Relaxed point defects in InO2H (Pmn21)

Each is one defect in a periodic cell, named by the atoms that it adds and removes. Nearby atoms may have rearranged, and its site needn't be the most stable one. Unless it was free, the lattice is the bulk crystal's, which may come from another functional.

One O vacancy (H20In20O39, charge +2), relaxed in r2SCAN:
79
Lattice="-6.5869 4.6047 5.294 -6.5869 4.6047 -5.294 -9.8804 -4.6047 0" pbc="T T T"
H -8.218 3.673 -5.162
O -14.84 -0.102 -4.523
O -8.216 4.503 -4.526
O -9.987 2.119 -3.401
O -16.481 2.166 -3.356
O -13.22 2.187 -3.339
O -6.579 2.287 -3.343
H -16.514 1.462 -2.692
In -8.363 3.206 -2.729
In -4.791 3.2 -2.726
In -11.506 -1.22 -2.585
In -11.569 3.349 -2.643
In -14.783 3.435 -2.613
H -9.843 5.497 -2.565
H -13.23 0.905 -2.536
H -9.926 0.904 -2.532
H -6.572 0.916 -2.504
O -9.84 4.647 -1.969
O -16.476 4.683 -1.962
O -13.22 0.056 -1.936
O -9.874 0.095 -1.89
O -6.569 0.096 -1.911
O -13.153 4.717 -1.908
O -18.046 2.299 -0.819
O -14.871 2.345 -0.77
O -8.209 2.435 -0.763
O -4.957 2.443 -0.756
O -11.525 -2.21 -0.683
O -8.259 -2.196 -0.672
O -11.541 2.415 -0.715
O -14.818 7.016 -0.686
O -11.494 7.018 -0.689
In -9.886 -3.417 -0.054
In -13.182 1.247 0.004
In -6.584 1.247 0.01
In -3.303 1.248 0.014
In -9.887 1.266 0.004
In -16.489 5.834 -0.04
In -9.846 5.801 -0.044
In -19.771 5.867 0.033
In -13.156 5.868 0.009
H -14.853 -0.896 0.084
H -11.53 -0.933 0.136
H -8.255 -0.923 0.135
H -4.936 -0.911 0.104
H -21.407 3.68 0.129
H -18.13 3.677 0.126
H -14.806 3.72 0.148
H -11.545 3.697 0.123
H -8.164 3.678 0.081
In -16.461 1.348 0.194
O -14.857 -0.074 0.712
O -11.532 -0.092 0.738
O -8.253 -0.078 0.737
O -4.937 -0.081 0.72
O -18.123 4.488 0.72
O -14.811 4.535 0.743
O -11.522 4.53 0.736
O -8.169 4.509 0.7
O -13.19 2.195 1.928
O -9.873 2.178 1.926
O -6.588 2.171 1.929
O -3.291 2.196 1.932
O -9.748 6.734 1.88
O -16.443 2.225 2.047
In -11.598 -1.162 2.674
H -9.883 0.933 2.723
In -11.52 3.337 2.653
In -8.234 3.327 2.661
In -4.948 3.328 2.66
In -14.792 3.379 2.711
H -16.462 0.898 2.792
H -13.223 0.952 2.773
H -6.57 0.954 2.759
H -9.806 5.469 2.759
O -16.47 0.046 3.367
O -13.227 0.11 3.389
O -9.861 4.663 3.39
O -11.544 2.402 4.569

One H vacancy (H19In20O40, charge -1), relaxed in r2SCAN:
79
Lattice="-6.5869 4.6047 5.294 -6.5869 4.6047 -5.294 -9.8804 -4.6047 0" pbc="T T T"
H -8.229 3.693 -5.173
O -14.809 -0.078 -4.571
O -8.23 4.523 -4.569
O -16.461 2.363 -3.478
O -13.154 2.198 -3.376
O -9.84 2.216 -3.354
O -6.588 2.161 -3.379
In -11.532 -1.284 -2.661
H -6.593 0.922 -2.558
In -14.82 3.339 -2.65
In -11.507 3.352 -2.639
In -8.184 3.402 -2.593
In -4.989 3.407 -2.598
H -13.15 0.908 -2.534
H -9.865 0.907 -2.527
H -13.175 5.513 -2.538
H -9.89 5.53 -2.519
O -13.15 0.085 -1.921
O -9.884 0.066 -1.934
O -6.595 0.079 -1.937
O -16.465 4.696 -1.883
O -13.175 4.684 -1.926
O -9.896 4.701 -1.905
O -6.587 4.531 -1.799
O -11.52 -2.201 -0.738
O -8.223 -2.206 -0.746
O -18.134 2.429 -0.709
O -14.811 2.421 -0.724
O -11.527 2.41 -0.721
O -8.273 2.381 -0.699
O -4.905 2.377 -0.704
O -14.821 7.016 -0.729
O -11.534 7.013 -0.728
In -16.474 1.195 -0.118
In -9.874 -3.345 0.048
In -9.889 1.231 0.016
In -3.278 1.244 0.012
In -13.179 1.253 -0.001
In -6.583 1.277 -0.013
In -19.756 5.856 0
In -16.463 5.868 0.027
In -13.179 5.854 0.001
In -9.891 5.868 0.022
H -14.799 -0.917 0.129
H -11.53 -0.911 0.107
H -8.214 -0.903 0.112
H -4.943 -0.908 0.125
H -21.403 3.697 0.121
H -18.106 3.688 0.109
H -14.83 3.677 0.1
H -11.523 3.683 0.109
H -8.273 3.689 0.127
O -14.794 -0.089 0.736
O -11.545 -0.075 0.71
O -8.201 -0.074 0.715
O -4.939 -0.084 0.737
O -18.111 4.524 0.727
O -14.824 4.512 0.718
O -11.533 4.516 0.72
O -8.273 4.519 0.737
O -16.474 2.17 1.857
O -13.168 2.194 1.921
O -9.891 2.194 1.931
O -6.588 2.2 1.924
O -3.294 2.192 1.933
O -9.928 6.818 1.939
In -14.835 3.329 2.63
In -8.236 3.359 2.647
In -11.517 -1.27 2.653
H -16.469 0.911 2.743
In -11.529 3.36 2.653
In -4.939 3.36 2.652
H -13.161 0.907 2.757
H -9.884 0.909 2.795
H -9.906 5.534 2.766
O -16.466 0.092 3.372
O -13.158 0.08 3.369
O -9.885 4.692 3.368
O -11.526 2.411 4.574

One In vacancy (H20In19O40, charge -3), relaxed in r2SCAN:
79
Lattice="-6.5869 4.6047 5.294 -6.5869 4.6047 -5.294 -9.8804 -4.6047 0" pbc="T T T"
H -8.239 3.78 -5.109
O -14.621 -0.137 -4.427
O -8.433 4.477 -4.433
O -13.147 2.21 -3.356
O -6.579 2.173 -3.37
O -9.867 2.158 -3.325
O -16.464 2.285 -3.344
H -16.463 1.36 -2.985
In -11.525 -1.256 -2.697
In -14.795 3.409 -2.683
In -11.499 3.341 -2.612
In -8.193 3.395 -2.601
In -4.963 3.387 -2.583
H -13.177 0.93 -2.523
H -9.882 0.922 -2.511
H -6.565 0.944 -2.547
H -13.143 5.531 -2.531
H -9.897 5.53 -2.5
O -16.461 0.022 -1.875
O -13.142 0.101 -1.917
O -9.885 0.058 -1.929
O -6.583 0.096 -1.945
O -16.47 4.718 -1.889
O -13.134 4.695 -1.906
O -9.899 4.705 -1.885
O -11.658 -2.129 -0.79
O -8.124 -2.118 -0.794
O -4.95 2.342 -0.691
O -18.128 2.445 -0.747
O -14.761 2.422 -0.74
O -11.484 2.409 -0.7
O -8.28 2.377 -0.712
O -14.816 6.973 -0.746
O -11.524 6.981 -0.745
H -11.514 -1.371 -0.155
H -8.263 -1.358 -0.155
In -16.451 1.228 -0.104
In -13.115 1.209 0.023
In -6.637 1.198 0.029
In -19.83 5.833 0.041
In -16.463 5.886 0.024
In -13.165 5.877 0.002
In -9.881 5.885 0.021
H -14.812 -0.944 0.117
In -9.877 1.152 0.085
In -3.258 1.219 0.05
H -18.09 3.702 0.082
H -14.796 3.671 0.074
H -11.504 3.682 0.134
H -8.271 3.682 0.104
H -4.964 -0.937 0.151
H -21.395 3.766 0.192
O -14.8 -0.096 0.701
O -18.086 4.528 0.708
O -14.808 4.515 0.692
O -11.526 4.517 0.742
O -8.258 4.525 0.698
O -4.964 -0.111 0.762
O -11.527 -0.029 0.798
O -8.234 -0.047 0.795
O -16.472 2.223 1.826
O -13.185 2.217 1.918
O -6.58 2.162 1.932
O -3.321 2.216 1.95
O -9.883 2.245 1.962
O -9.887 6.759 1.961
In -11.549 -1.192 2.601
In -14.844 3.366 2.596
In -11.538 3.358 2.684
In -8.218 3.371 2.66
In -4.969 3.374 2.662
H -13.196 0.944 2.774
H -9.874 0.943 2.803
H -9.892 5.532 2.79
H -16.477 0.88 2.882
O -6.597 4.59 3.311
O -13.204 0.117 3.385
O -9.889 4.688 3.402
O -11.551 2.392 4.594

One In vacancy (H20In19O40, charge -2, atomic moments summing to 0.8 μB), loosely relaxed in r2SCAN:
79
Lattice="-6.5869 4.6047 5.294 -6.5869 4.6047 -5.294 -9.8804 -4.6047 0" pbc="T T T"
H -8.15 3.86 -5.105
O -14.706 -0.085 -4.416
O -8.352 4.541 -4.417
H -16.471 1.47 -3.932
O -6.579 2.2 -3.359
O -13.156 2.199 -3.347
O -9.9 2.156 -3.344
O -16.469 2.102 -3.185
In -11.512 -1.236 -2.662
In -14.784 3.39 -2.669
In -11.517 3.338 -2.602
In -8.25 3.341 -2.644
In -4.909 3.338 -2.626
H -13.188 0.921 -2.513
H -9.888 0.921 -2.503
H -6.558 0.936 -2.525
H -13.144 5.524 -2.523
H -9.895 5.513 -2.507
O -13.157 0.092 -1.907
O -9.877 0.075 -1.908
O -6.571 0.097 -1.927
O -16.47 4.658 -1.913
O -13.135 4.689 -1.898
O -9.891 4.689 -1.892
O -16.464 0.016 -1.818
O -11.653 -2.129 -0.756
O -8.144 -2.125 -0.76
O -18.124 2.447 -0.743
O -14.76 2.427 -0.726
O -11.485 2.398 -0.691
O -8.252 2.395 -0.728
O -4.972 2.373 -0.708
O -14.818 6.971 -0.728
O -11.52 6.987 -0.723
H -11.548 -1.349 -0.134
H -8.245 -1.345 -0.135
In -13.115 1.203 0.042
In -6.636 1.192 0.043
In -3.275 1.22 0.05
In -16.448 1.309 -0.017
In -19.823 5.827 0.044
In -16.467 5.872 0.008
In -13.164 5.877 0.01
In -9.877 5.873 0.013
H -14.832 -0.918 0.122
H -4.955 -0.941 0.147
In -9.872 1.161 0.093
H -18.106 3.699 0.098
H -14.783 3.685 0.098
H -11.508 3.683 0.144
H -8.241 3.707 0.109
H -21.469 3.817 0.198
O -14.821 -0.077 0.711
O -18.096 4.526 0.72
O -14.806 4.525 0.714
O -11.523 4.518 0.75
O -8.232 4.542 0.704
O -8.246 -0.059 0.809
O -4.953 -0.111 0.754
O -11.517 -0.048 0.814
O -16.461 2.24 1.891
O -13.186 2.212 1.934
O -6.58 2.156 1.939
O -9.848 6.762 1.948
O -9.874 2.229 1.972
O -3.334 2.206 1.952
In -11.573 -1.211 2.61
In -14.826 3.379 2.628
In -11.53 3.345 2.682
In -8.217 3.36 2.671
In -4.978 3.372 2.676
H -13.2 0.94 2.787
H -9.872 0.888 2.786
H -9.873 5.516 2.793
H -16.482 0.876 2.937
O -6.605 4.579 3.345
O -13.213 0.109 3.397
O -9.887 4.688 3.413
O -11.551 2.383 4.592

One interstitial H atom (H21In20O40, charge -1), relaxed in r2SCAN:
81
Lattice="-6.5869 4.6047 5.294 -6.5869 4.6047 -5.294 -9.8804 -4.6047 0" pbc="T T T"
O -14.817 -0.131 -4.627
O -8.241 4.474 -4.62
H -14.826 2 -3.729
O -16.979 2.029 -3.386
O -12.662 2.065 -3.362
O -9.738 2.226 -3.356
O -6.508 2.182 -3.368
H -16.763 1.265 -2.752
H -12.835 1.265 -2.743
In -14.788 -1.152 -2.583
In -11.552 -1.23 -2.631
In -14.793 3.306 -2.628
In -11.341 3.445 -2.581
In -8.112 3.391 -2.624
H -9.821 0.934 -2.532
H -6.553 0.914 -2.549
H -13.19 5.473 -2.54
H -9.84 5.616 -2.529
O -16.441 0.044 -1.865
O -13.129 0.046 -1.876
O -9.861 0.09 -1.938
O -6.589 0.07 -1.943
O -16.458 4.627 -1.943
O -13.157 4.634 -1.941
O -9.789 4.762 -1.908
O -8.233 -2.212 -0.777
O -14.831 6.951 -0.757
O -11.546 6.976 -0.752
O -11.494 -2.212 -0.727
O -18.139 2.419 -0.705
O -14.815 2.418 -0.698
O -11.494 2.427 -0.695
O -8.235 2.406 -0.71
O -4.923 2.377 -0.699
In -13.161 1.202 -0.059
In -9.866 -3.382 -0.007
In -16.478 1.21 -0.046
In -9.867 1.24 0.002
In -6.576 1.252 -0.015
In -3.265 1.258 0.017
In -13.18 5.839 0.021
In -19.776 5.85 0.026
In -16.48 5.853 0.037
In -9.89 5.866 0.045
H -14.82 -0.931 0.126
H -11.502 -0.941 0.133
H -8.228 -0.904 0.104
H -4.93 -0.925 0.139
H -21.41 3.623 0.084
H -18.079 3.639 0.105
H -14.821 3.663 0.101
H -11.521 3.656 0.121
H -8.252 3.677 0.113
H -14.857 8.243 0.087
O -14.828 -0.098 0.733
O -11.503 -0.103 0.737
O -8.216 -0.075 0.697
O -4.924 -0.096 0.738
O -18.092 4.497 0.692
O -14.822 4.506 0.715
O -11.532 4.505 0.726
O -8.262 4.505 0.735
O -16.501 2.183 1.893
O -13.182 2.166 1.883
O -9.902 2.164 1.933
O -6.637 2.159 1.926
O -3.387 2.203 1.939
O -9.902 6.797 1.943
In -14.838 3.331 2.611
In -11.546 3.333 2.646
In -8.271 3.337 2.644
In -5.018 3.348 2.639
In -11.662 -1.164 2.709
H -16.513 0.92 2.729
H -13.244 0.96 2.734
H -9.868 0.864 2.76
H -9.906 5.518 2.769
O -16.51 0.081 3.343
O -13.259 0.125 3.367
O -9.9 4.675 3.371
O -11.534 2.381 4.551

One interstitial In atom (H20In21O40, charge +3), loosely relaxed in r2SCAN:
81
Lattice="-6.5869 4.6047 5.294 -6.5869 4.6047 -5.294 -9.8804 -4.6047 0" pbc="T T T"
H -8.206 3.689 -5.164
O -8.213 4.51 -4.541
O -14.822 -0.078 -4.345
O -6.733 2.077 -3.459
O -10 2.176 -3.382
O -16.358 2.346 -3.403
O -13.298 2.364 -3.414
In -4.946 2.841 -2.866
In -8.335 3.26 -2.69
In -14.837 3.913 -2.65
In -11.474 -1.339 -2.641
H -9.94 0.89 -2.593
H -6.7 0.863 -2.601
In -14.817 1.113 -2.607
In -11.582 3.43 -2.648
H -9.861 5.552 -2.571
H -17.073 0.813 -2.322
H -12.554 0.842 -2.322
O -9.897 0.067 -1.967
O -9.881 4.702 -1.973
O -6.605 0.079 -1.943
O -6.742 4.67 -1.862
O -16.55 4.791 -1.887
O -13.091 4.784 -1.93
O -13.005 0.103 -1.85
O -14.816 2.279 -0.842
O -4.924 2.433 -0.827
O -11.532 -2.224 -0.719
O -8.249 -2.209 -0.693
O -18.091 2.353 -0.729
O -11.538 2.427 -0.731
O -8.232 2.419 -0.747
O -14.823 7 -0.73
O -11.504 7.043 -0.701
In -9.892 1.246 -0.095
In -6.571 1.257 -0.089
In -13.232 5.746 -0.065
In -9.808 5.728 -0.063
H -11.503 7.863 -0.129
In -9.894 -3.363 -0.009
H -14.791 -0.897 0.028
In -3.282 1.257 0.035
In -19.75 5.882 -0.016
In -16.516 5.865 -0.011
H -11.519 -0.901 0.137
H -8.234 -0.918 0.109
H -4.943 -0.878 0.102
In -16.497 1.237 0.121
In -13.115 1.278 0.133
H -8.184 3.611 0.121
H -18.172 3.707 0.146
H -14.906 3.672 0.116
H -11.521 3.683 0.112
O -8.231 -0.011 0.619
O -14.799 -0.093 0.673
O -11.491 -0.074 0.741
O -4.95 -0.025 0.7
O -14.878 4.464 0.717
O -11.506 4.528 0.718
O -8.199 4.432 0.768
O -18.17 4.516 0.765
O -9.748 6.673 1.849
O -9.872 2.185 1.911
O -6.535 2.212 1.897
O -3.251 2.23 1.941
O -16.41 2.133 1.987
O -13.163 2.212 1.984
H -9.951 1.336 2.548
H -6.478 1.371 2.504
In -14.738 -1.172 2.603
In -11.476 -1.188 2.701
In -14.82 3.353 2.695
In -11.535 3.394 2.678
In -8.213 3.4 2.716
H -16.401 0.895 2.797
H -13.151 0.954 2.802
H -9.791 5.457 2.754
O -16.401 0.041 3.392
O -13.163 0.106 3.398
O -9.87 4.665 3.399
O -11.548 2.468 4.586

One interstitial In atom (H20In21O40, charge +1), relaxed in r2SCAN:
81
Lattice="-6.5869 4.6047 5.294 -6.5869 4.6047 -5.294 -9.8804 -4.6047 0" pbc="T T T"
H -8.211 3.666 -5.157
O -14.824 0.115 -4.803
O -8.212 4.493 -4.536
O -6.74 2.027 -3.415
O -9.981 2.192 -3.368
O -16.357 2.273 -3.402
O -13.307 2.262 -3.4
In -14.845 0.781 -2.678
In -14.823 3.741 -2.695
In -11.469 -1.296 -2.642
H -9.902 0.92 -2.565
H -6.669 0.885 -2.582
In -4.948 2.805 -2.624
In -8.325 3.28 -2.641
In -11.599 3.399 -2.594
H -9.921 5.541 -2.509
H -17.22 1.01 -2.389
H -12.484 1.007 -2.407
O -9.811 0.088 -1.962
O -6.565 0.063 -1.935
O -13.136 4.746 -1.899
O -9.973 4.709 -1.907
O -16.514 4.8 -1.921
O -12.656 0.258 -1.797
O -7.141 4.856 -1.801
O -14.827 2.235 -0.935
O -8.245 -2.047 -0.767
O -11.55 -2.228 -0.715
O -8.201 2.414 -0.716
O -18.134 2.491 -0.672
O -11.468 2.49 -0.654
O -14.819 7.013 -0.709
O -11.507 7.085 -0.683
O -4.944 2.275 -0.596
In -9.907 -3.344 -0.074
H -8.255 -1.205 -0.147
In -13.197 5.788 -0.057
In -19.743 5.88 -0.066
H -11.518 7.969 -0.132
In -6.615 1.147 0.013
In -9.848 1.233 -0.027
H -14.889 3.663 0.016
In -9.815 5.787 -0.023
In -16.504 5.876 0.001
H -4.938 -0.952 0.149
H -14.809 -0.929 0.083
H -11.527 -0.893 0.136
In -3.273 1.186 0.104
In -16.511 1.265 0.06
In -13.105 1.293 0.055
H -8.178 3.638 0.126
H -18.151 3.713 0.131
H -11.48 3.704 0.131
O -14.872 4.453 0.624
O -14.806 -0.084 0.667
O -8.249 0 0.689
O -11.502 4.564 0.743
O -11.493 -0.082 0.757
O -4.945 -0.132 0.777
O -8.205 4.455 0.775
O -18.132 4.55 0.756
O -16.406 2.186 1.932
O -13.167 2.24 1.912
O -9.738 6.64 1.917
O -9.885 2.171 1.96
O -6.53 2.182 1.98
O -3.242 2.223 1.978
In -14.747 -1.163 2.613
H -6.508 1.314 2.59
In -14.798 3.432 2.575
In -11.473 -1.186 2.684
H -16.44 0.917 2.705
H -13.144 0.987 2.704
H -9.929 1.157 2.678
In -11.512 3.391 2.655
In -8.234 3.367 2.693
H -9.761 5.456 2.793
O -16.444 0.075 3.307
O -13.145 0.147 3.309
O -9.858 4.649 3.437
O -11.545 2.442 4.56

One interstitial In atom (H20In21O40, charge +2, atomic moments summing to 0.8 μB), relaxed in r2SCAN:
81
Lattice="-6.5869 4.6047 5.294 -6.5869 4.6047 -5.294 -9.8804 -4.6047 0" pbc="T T T"
H -8.225 3.669 -5.161
O -14.823 0.046 -4.606
O -8.23 4.494 -4.537
O -6.738 2.069 -3.455
O -9.994 2.178 -3.387
O -16.352 2.298 -3.404
O -13.307 2.304 -3.403
In -4.954 2.801 -2.733
In -8.339 3.274 -2.666
In -14.833 3.829 -2.708
In -11.474 -1.317 -2.635
In -14.831 0.927 -2.632
H -9.931 0.915 -2.596
H -6.689 0.884 -2.595
In -11.593 3.412 -2.619
H -9.886 5.554 -2.536
H -17.176 0.941 -2.329
H -12.492 0.951 -2.348
O -9.86 0.081 -1.982
O -6.596 0.083 -1.949
O -9.924 4.708 -1.939
O -16.521 4.776 -1.891
O -13.113 4.753 -1.912
O -12.828 0.19 -1.822
O -6.947 4.773 -1.833
O -14.818 2.229 -0.896
O -11.541 -2.235 -0.715
O -8.247 -2.103 -0.732
O -4.948 2.343 -0.69
O -18.114 2.409 -0.696
O -11.486 2.449 -0.689
O -8.22 2.434 -0.732
O -14.82 7.015 -0.726
O -11.501 7.066 -0.687
H -8.25 -1.248 -0.129
In -9.854 1.217 -0.065
In -13.212 5.768 -0.075
H -11.509 7.91 -0.116
In -9.911 -3.371 -0.024
In -6.615 1.188 -0.02
H -14.892 3.668 0.036
In -9.813 5.752 -0.041
In -19.737 5.861 -0.022
In -16.508 5.862 -0.026
H -14.805 -0.92 0.071
H -11.529 -0.898 0.149
H -4.941 -0.916 0.136
In -16.503 1.248 0.1
In -3.285 1.224 0.083
In -13.104 1.289 0.101
H -8.182 3.615 0.121
H -18.152 3.695 0.145
H -11.493 3.689 0.129
O -8.242 0.008 0.647
O -14.867 4.453 0.65
O -14.8 -0.09 0.679
O -4.947 -0.079 0.748
O -11.502 4.541 0.735
O -11.494 -0.079 0.756
O -8.203 4.439 0.777
O -18.142 4.517 0.763
O -9.883 2.196 1.939
O -6.524 2.215 1.95
O -9.75 6.666 1.88
O -16.405 2.162 1.965
O -13.17 2.231 1.954
O -3.233 2.232 1.974
H -6.49 1.363 2.546
In -14.731 -1.162 2.616
H -9.931 1.338 2.554
In -14.814 3.415 2.604
In -11.457 -1.175 2.706
In -11.536 3.403 2.678
In -8.212 3.404 2.71
H -16.408 0.922 2.759
H -13.148 0.98 2.764
H -9.781 5.457 2.78
O -16.407 0.076 3.361
O -13.158 0.14 3.368
O -9.869 4.66 3.42
O -11.555 2.453 4.574

O in place of one H atom (H19In20O41, charge +1), relaxed in r2SCAN:
80
Lattice="-6.5869 4.6047 5.294 -6.5869 4.6047 -5.294 -9.8804 -4.6047 0" pbc="T T T"
O -8.294 4.44 -4.68
O -14.845 -0.099 -4.578
O -9.947 2.15 -3.396
O -6.585 2.249 -3.375
O -16.464 2.088 -3.349
O -13.209 2.21 -3.341
O -17.077 0.921 -2.667
In -8.305 3.263 -2.732
In -4.881 3.318 -2.677
In -11.524 -1.236 -2.61
In -14.754 3.432 -2.569
In -11.536 3.352 -2.643
H -9.833 5.497 -2.552
H -13.178 0.913 -2.514
H -9.906 0.901 -2.535
H -6.586 0.912 -2.524
O -16.471 4.662 -1.97
O -9.836 4.66 -1.95
O -13.161 0.082 -1.908
O -9.878 0.087 -1.903
O -6.581 0.092 -1.918
O -13.12 4.724 -1.915
O -16.214 0.206 -1.797
O -8.227 2.41 -0.765
O -14.837 6.947 -0.778
O -11.513 -2.217 -0.7
O -8.277 -2.206 -0.687
O -11.527 2.41 -0.715
O -4.945 2.422 -0.74
O -18.112 2.469 -0.697
O -14.799 2.469 -0.685
O -11.514 7.015 -0.729
In -9.903 -3.475 -0.112
In -3.306 1.246 -0.008
In -13.165 1.252 0.018
In -9.881 1.25 -0.007
In -6.591 1.25 -0.007
In -16.491 5.826 -0.019
In -9.864 5.846 -0.016
In -19.781 5.875 0.036
In -13.167 5.864 0.007
H -14.896 8.215 -0.004
H -14.824 -0.882 0.104
H -11.519 -0.941 0.146
H -8.27 -0.945 0.148
H -4.944 -0.916 0.109
In -16.454 1.349 0.087
H -21.397 3.671 0.098
H -18.15 3.698 0.144
H -11.53 3.698 0.118
H -8.197 3.714 0.066
H -14.792 3.716 0.159
O -14.815 -0.066 0.729
O -4.951 -0.085 0.718
O -18.136 4.54 0.748
O -11.521 4.528 0.73
O -8.21 4.529 0.693
O -11.513 -0.107 0.752
O -8.265 -0.109 0.759
O -14.816 4.552 0.763
O -13.185 2.197 1.941
O -9.89 2.154 1.923
O -6.589 2.168 1.909
O -3.263 2.196 1.929
O -9.835 6.786 1.909
O -16.46 2.207 1.991
In -11.526 3.343 2.649
In -8.244 3.328 2.608
In -4.941 3.327 2.625
In -11.605 -1.159 2.704
H -16.471 0.899 2.719
H -9.88 0.92 2.714
H -6.549 0.955 2.749
In -14.811 3.368 2.689
H -9.865 5.494 2.736
H -13.227 0.957 2.772
O -16.479 0.041 3.301
O -9.878 4.666 3.346
O -13.235 0.116 3.388
O -11.542 2.398 4.565

O in place of one H atom (H19In20O41, charge -1), loosely relaxed in r2SCAN:
80
Lattice="-6.5869 4.6047 5.294 -6.5869 4.6047 -5.294 -9.8804 -4.6047 0" pbc="T T T"
O -8.366 4.473 -4.731
O -14.81 -0.098 -4.558
O -13.192 2.192 -3.366
O -9.954 2.158 -3.392
O -6.578 2.181 -3.375
In -8.317 3.266 -2.72
In -4.916 3.327 -2.659
In -11.513 -1.274 -2.617
H -6.574 0.91 -2.556
In -14.81 3.383 -2.623
In -11.57 3.358 -2.649
O -7.233 4.993 -2.602
H -13.146 0.89 -2.53
H -9.904 0.885 -2.526
H -9.933 5.481 -2.536
O -13.112 0.074 -1.913
O -9.872 0.076 -1.901
O -6.574 0.083 -1.935
O -16.491 4.701 -1.875
O -13.192 4.719 -1.941
O -9.998 4.668 -1.918
O -16.012 0.147 -1.66
O -8.248 2.425 -0.752
O -14.831 6.954 -0.782
O -11.527 -2.212 -0.718
O -8.253 -2.234 -0.727
O -18.123 2.436 -0.693
O -11.522 2.43 -0.724
O -4.919 2.389 -0.735
O -14.777 2.521 -0.66
O -11.53 7.015 -0.716
In -9.881 1.242 0.007
In -16.453 1.331 0.035
In -13.169 1.273 -0.003
In -6.58 1.288 -0.032
In -3.31 1.253 -0.02
In -16.481 5.832 -0.005
In -9.881 5.833 -0.023
In -19.782 5.867 0
In -13.177 5.851 0.002
H -14.918 8.255 -0.04
In -9.916 -3.396 0.148
H -14.814 -0.858 0.145
H -11.536 -0.88 0.128
H -8.225 -0.88 0.136
H -4.96 -0.91 0.108
H -21.407 3.686 0.112
H -18.152 3.701 0.134
H -14.794 3.702 0.146
H -11.523 3.67 0.091
H -8.215 3.704 0.069
O -4.966 -0.085 0.719
O -11.569 -0.038 0.71
O -8.173 -0.024 0.692
O -18.14 4.529 0.749
O -11.533 4.512 0.709
O -8.224 4.529 0.696
O -14.786 -0.058 0.771
O -14.818 4.55 0.774
O -9.831 -2.002 1.675
O -16.458 2.213 1.94
O -13.172 2.195 1.931
O -9.877 2.194 1.907
O -6.574 2.21 1.905
O -3.3 2.183 1.918
O -9.862 6.789 1.9
In -11.519 -1.312 2.646
In -11.525 3.343 2.638
In -8.229 3.356 2.619
H -6.596 0.949 2.739
In -14.811 3.343 2.686
In -4.926 3.354 2.661
H -9.885 5.505 2.718
H -16.458 0.892 2.836
H -13.15 0.887 2.766
H -9.9 0.9 2.791
O -9.889 4.671 3.321
O -16.467 0.058 3.412
O -13.15 0.064 3.379
O -11.536 2.406 4.564

O in place of one In atom (H20In19O41, charge -3), relaxed in r2SCAN:
80
Lattice="-6.5869 4.6047 5.294 -6.5869 4.6047 -5.294 -9.8804 -4.6047 0" pbc="T T T"
H -8.203 3.791 -5.105
O -14.595 -0.154 -4.408
O -8.405 4.483 -4.425
O -13.139 2.202 -3.359
O -6.561 2.171 -3.366
O -9.853 2.186 -3.347
O -16.467 2.29 -3.35
H -16.451 1.357 -3.024
In -11.466 -1.254 -2.753
In -14.785 3.413 -2.698
H -6.553 0.941 -2.553
In -11.496 3.326 -2.594
In -8.171 3.394 -2.6
In -4.927 3.365 -2.556
H -13.146 0.922 -2.537
H -9.834 0.959 -2.531
H -13.131 5.529 -2.536
H -9.899 5.519 -2.445
O -6.577 0.088 -1.954
O -16.43 0.01 -1.875
O -13.09 0.101 -1.926
O -9.845 0.1 -1.95
O -16.47 4.709 -1.89
O -13.124 4.685 -1.9
O -9.89 4.669 -1.85
O -10.92 -2.416 -1.121
O -8.056 -2.142 -0.819
O -14.755 2.426 -0.776
O -4.993 2.296 -0.674
O -18.118 2.418 -0.713
O -11.475 2.392 -0.689
O -8.272 2.39 -0.713
O -14.798 6.982 -0.745
O -11.504 6.971 -0.722
O -12.109 -1.877 -0.429
H -8.283 -1.423 -0.171
In -16.42 1.195 -0.111
In -13.14 1.25 0.002
In -6.666 1.172 0.027
In -19.808 5.807 0.047
In -16.439 5.888 0.015
In -13.151 5.877 0.004
H -14.775 -0.991 0.107
H -5.006 -1.018 0.147
In -3.363 1.093 0.133
In -9.855 1.166 0.062
H -18.059 3.682 0.072
H -14.79 3.687 0.068
H -11.491 3.679 0.149
H -8.264 3.674 0.11
In -9.871 5.866 0.053
H -11.723 -0.924 0.221
H -21.375 3.745 0.214
O -14.741 -0.133 0.681
O -18.058 4.525 0.683
O -14.787 4.524 0.682
O -8.243 4.512 0.712
O -5.02 -0.176 0.771
O -8.26 -0.058 0.783
O -11.515 4.51 0.755
O -11.52 0.006 0.859
O -16.382 2.233 1.727
O -6.58 2.126 1.943
O -13.16 2.206 1.91
O -9.875 2.237 1.956
O -3.33 2.156 2.036
O -9.861 6.752 1.989
In -14.828 3.359 2.592
In -11.548 -1.246 2.666
In -4.952 3.343 2.662
In -11.528 3.353 2.686
In -8.208 3.369 2.662
H -13.168 0.926 2.772
H -9.882 0.929 2.796
H -9.861 5.534 2.836
H -16.45 0.854 2.915
O -6.549 4.543 3.275
O -13.175 0.1 3.384
O -9.881 4.676 3.429
O -11.535 2.39 4.598
